Relaxed point defects in Cd3ZnO4 (Pmn21)

Each is one defect in a periodic cell, named by the atoms that it adds and removes. Nearby atoms may have rearranged, and its site needn't be the most stable one. Unless it was free, the lattice is the bulk crystal's, which may come from another functional.

Na in place of one Cd atom (Cd23NaO32Zn8, charge +1), loosely relaxed in r2SCAN:
64
Lattice="7.0525 6.1169 -5.5703 7.0525 -6.1169 -5.5703 -7.0525 6.1169 -5.5703" pbc="T T T"
Zn 7.021 5.09 -13.91
O 8.664 4.123 -13.359
O 5.384 4.152 -13.34
O 3.471 7.18 -13.088
Zn 3.514 1.036 -11.198
Cd 1.78 10.247 -11.187
Cd 7.028 0.968 -11.072
Zn 10.538 1.033 -11.148
Cd 1.819 4.117 -11.136
Cd 5.256 4.132 -11.135
Cd 8.799 4.08 -11.144
Zn 3.508 7.163 -11.131
O 1.816 1.963 -10.932
O 5.129 1.988 -10.589
O 8.913 1.974 -10.567
O 1.855 8.116 -10.606
O 3.513 5.308 -10.455
O 0.009 5.06 -10.323
O 7.048 5.059 -10.34
O 0.014 11.153 -10.298
Na 1.598 1.767 -8.725
Zn -0.409 5.293 -8.49
Zn 7.056 -1.063 -8.442
Cd 10.579 -0.943 -8.357
Cd 8.765 2.012 -8.35
Cd 5.292 2.085 -8.401
Zn 7.125 5.1 -8.389
Cd 1.749 8.114 -8.405
Cd 3.502 -1.155 -8.329
Cd -1.767 1.959 -8.333
Cd 3.704 5.097 -8.267
Cd -1.735 8.188 -8.33
O 6.966 0.815 -7.856
O 5.419 -1.972 -7.825
O 8.686 -1.909 -7.793
O -1.724 4.116 -7.83
O 8.751 4.143 -7.828
O -0.061 0.797 -7.729
O 5.587 4.129 -7.719
O 0.024 6.949 -7.723
O -3.432 7.075 -7.589
O 3.498 7.138 -7.55
O 2.575 3.279 -7.466
O 3.327 1.957 -7.358
Cd 6.938 -5.198 -5.579
Cd 5.302 -2.059 -5.614
Cd 0.023 1.001 -5.563
Cd 7.059 0.974 -5.648
Cd -1.839 4.108 -5.607
Zn 3.461 1.175 -5.466
Cd 5.286 4.06 -5.538
Cd 1.817 3.967 -5.422
O 3.542 -0.772 -5.248
O 5.104 -4.129 -4.986
O 5.197 1.932 -4.969
O -1.912 2 -5.027
O 3.529 5.276 -5.002
O -3.542 5.33 -4.894
O 0.006 5 -4.849
O 1.836 1.906 -4.721
Cd 3.474 -0.965 -2.993
Cd -1.77 1.994 -2.831
Cd 1.75 2.019 -2.5
O -0.061 0.823 -2.208

Na in place of one Cd atom (Cd59NaO80Zn20, charge -1), relaxed in r2SCAN:
160
Lattice="-14.1049 0 0 -7.0525 -6.1169 11.1405 -7.0525 12.2337 5.5703" pbc="T T T"
Cd -15.827 2 2.727
Cd -12.382 2 2.726
Zn -14.103 -1.038 2.755
Cd -10.581 -0.957 2.787
Zn -7.052 -1.042 2.778
Cd -3.522 -0.957 2.787
Cd -8.808 2.022 2.777
Cd -5.298 2.022 2.777
Zn -14.106 5.064 2.772
Cd -10.593 5.135 2.788
Zn -7.053 5.072 2.775
Cd -3.513 5.135 2.787
O -8.696 4.145 3.35
O -5.41 4.145 3.349
O -14.105 0.821 3.405
O -7.053 0.835 3.364
O -15.739 4.13 3.356
O -12.472 4.129 3.355
O -14.105 6.942 3.369
O -7.053 6.945 3.368
O -10.589 1.075 3.597
O -3.517 1.075 3.597
O -17.624 7.172 3.59
O -10.584 7.172 3.59
Cd -15.882 -2.01 5.575
Cd -12.324 -2.01 5.575
Cd -8.834 -2.024 5.581
Cd -5.267 -2.024 5.581
Cd -14.105 0.975 5.597
Cd -7.053 0.975 5.574
Zn -17.628 1.051 5.554
Zn -10.584 1.052 5.554
Cd -15.88 4.09 5.563
Cd -12.327 4.091 5.562
Cd -8.831 4.106 5.565
Cd -5.271 4.106 5.564
Cd -14.105 7.08 5.582
Cd -7.052 7.116 5.583
Zn -17.629 7.168 5.554
Zn -10.58 7.168 5.554
Cd -15.887 10.205 5.563
Cd -12.322 10.204 5.562
Cd -19.398 10.254 5.563
Cd -8.81 10.254 5.565
O -8.94 1.984 6.131
O -5.167 1.984 6.131
O -17.625 5.292 6.15
O -19.26 8.105 6.125
O -15.986 8.086 6.146
O -12.224 8.085 6.146
O -8.949 8.105 6.126
O -17.614 11.408 6.144
O -10.595 11.408 6.145
O -17.63 -0.818 6.159
O -10.576 -0.817 6.159
O -15.995 1.978 6.155
O -12.217 1.979 6.156
O -10.582 5.292 6.15
O -14.104 -1.061 6.402
O -7.051 -1.055 6.378
O -14.104 5.05 6.394
O -7.051 5.07 6.373
O -21.156 11.131 6.402
O -14.104 11.152 6.385
Zn -7.053 -1.041 8.344
Cd -19.41 2.032 8.345
Cd -8.801 2.033 8.346
Zn -21.155 5.087 8.337
Cd -19.412 8.163 8.338
Cd -8.8 8.164 8.339
Cd -19.426 -4.102 8.403
Cd -15.845 -4.081 8.352
Cd -12.363 -4.081 8.353
Cd -8.785 -4.1 8.4
Cd -17.632 -0.962 8.372
Zn -14.106 -1.036 8.361
Cd -10.578 -0.962 8.372
Cd -15.852 2.036 8.364
Cd -12.359 2.036 8.364
Zn -14.104 5.088 8.358
Cd -17.631 5.165 8.363
Cd -10.578 5.164 8.364
Cd -15.848 8.147 8.365
Cd -12.364 8.147 8.365
O -19.515 -1.958 8.917
O -15.746 -1.963 8.933
O -12.465 -1.963 8.933
O -8.695 -1.957 8.918
O -14.106 0.84 8.945
O -7.053 0.841 8.925
O -19.517 4.153 8.915
O -15.749 4.157 8.926
O -12.46 4.157 8.926
O -8.69 4.154 8.915
O -21.158 6.961 8.927
O -22.804 10.27 8.941
O -19.509 10.269 8.941
O -15.747 10.268 8.932
O -12.461 10.268 8.931
O -14.106 6.955 8.972
O -17.634 1.077 9.167
O -10.577 1.077 9.167
O -17.639 7.195 9.169
O -10.574 7.195 9.169
Na -21.156 -5.161 11.129
Cd -14.105 -5.166 11.142
Zn -17.638 -5.053 11.136
Zn -10.573 -5.054 11.138
Cd -19.386 -2.043 11.142
Cd -12.314 -2.024 11.149
Cd -8.822 -2.045 11.143
Cd -21.16 0.972 11.139
Zn -17.638 1.049 11.13
Zn -10.578 1.048 11.13
Cd -22.936 4.102 11.133
Cd -19.375 4.102 11.133
Cd -15.891 4.097 11.143
Cd -12.315 4.096 11.143
Cd -21.16 7.094 11.142
Zn -17.635 7.176 11.137
Zn -10.583 7.175 11.137
Cd -15.895 -2.025 11.15
Cd -14.107 0.97 11.159
Cd -14.107 7.093 11.205
O -19.229 -4.118 11.703
O -15.968 -4.145 11.704
O -12.243 -4.144 11.705
O -8.982 -4.119 11.704
O -17.636 -0.818 11.719
O -10.573 -0.819 11.718
O -23.043 1.984 11.701
O -19.277 1.984 11.702
O -15.996 1.975 11.707
O -12.219 1.974 11.708
O -17.636 5.297 11.721
O -10.571 5.297 11.72
O -23.04 8.099 11.706
O -19.281 8.1 11.707
O -16.004 8.099 11.726
O -12.212 8.099 11.729
O -14.103 5.032 11.939
O -21.156 5.059 11.944
O -14.105 -1.064 11.952
O -21.157 -1.046 11.95
Cd -22.9 2.02 13.917
Cd -19.412 2.019 13.919
Cd -15.853 2.021 13.926
Cd -12.355 2.022 13.928
Zn -21.158 5.072 13.91
Zn -14.106 5.09 13.915
Cd -24.686 5.156 13.94
Cd -17.628 5.157 13.941
O -14.107 6.943 14.437
O -22.796 4.138 14.486
O -19.519 4.138 14.484
O -15.751 4.137 14.479
O -12.461 4.138 14.477
O -21.157 6.944 14.496
O -24.662 7.185 14.734
O -17.652 7.185 14.736

One Cd vacancy (Cd23O32Zn8, net moment 1.7 μB), relaxed in r2SCAN:
63
Lattice="-7.0525 -6.1169 5.5703 -7.0525 6.1169 5.5703 -28.2099 0 11.1405" pbc="T T T"
Cd -3.552 -0.962 2.784
O -7.052 0.842 3.335
O -5.418 -1.966 3.382
Cd -7.052 1.007 5.547
Cd -8.804 -2.033 5.602
Zn -10.571 1.07 5.553
Cd -8.804 4.19 5.576
O -8.926 2.027 6.096
O -9.147 -4.051 6.225
O -10.559 -0.806 6.153
O -12.163 1.989 6.183
O -14.105 -1.245 6.319
Zn -14.105 -1.088 8.295
O -14.105 0.834 8.313
Zn -14.105 5.07 8.338
Cd -15.87 -4.08 8.361
Cd -12.34 -4.08 8.361
Cd -17.655 -0.983 8.365
Cd -15.873 2.021 8.448
Cd -12.337 2.021 8.448
O -19.532 -2.008 8.903
O -15.752 -1.96 8.931
O -12.458 -1.96 8.931
O -21.157 0.841 8.919
O -15.74 4.151 8.953
O -17.678 1.05 9.175
Cd -22.924 -2.066 11.118
Cd -19.391 -2.066 11.118
Cd -21.157 0.943 11.135
Zn -24.648 1.038 11.144
Zn -17.667 1.038 11.144
Cd -22.999 4.076 11.122
Cd -19.316 4.076 11.122
Cd -21.157 -5.185 11.43
O -24.644 -0.836 11.709
O -17.671 -0.836 11.709
O -23.008 1.961 11.713
O -19.307 1.961 11.713
O -23.099 -4.128 11.754
O -26.115 2.066 11.795
O -21.157 -1.083 11.943
O -28.21 -1.147 12.079
Cd -29.95 -4.079 13.877
Cd -26.47 -4.079 13.877
Cd -24.658 -0.962 13.924
Cd -29.883 1.947 13.909
Cd -26.537 1.947 13.909
Zn -28.21 5.073 13.915
Zn -28.21 -1.008 13.984
O -29.875 -1.968 14.486
O -26.545 -1.968 14.486
O -29.835 4.108 14.473
O -28.21 0.8 14.725
O -31.727 1.065 14.729
O -24.693 1.065 14.729
Cd -33.51 -2.033 16.743
Zn -31.744 1.07 16.693
Cd -33.511 4.19 16.717
O -33.389 2.027 17.236
O -31.756 -0.806 17.293
O -35.262 -1.009 17.515
Cd -38.765 -0.983 19.506
O -38.742 1.05 20.315
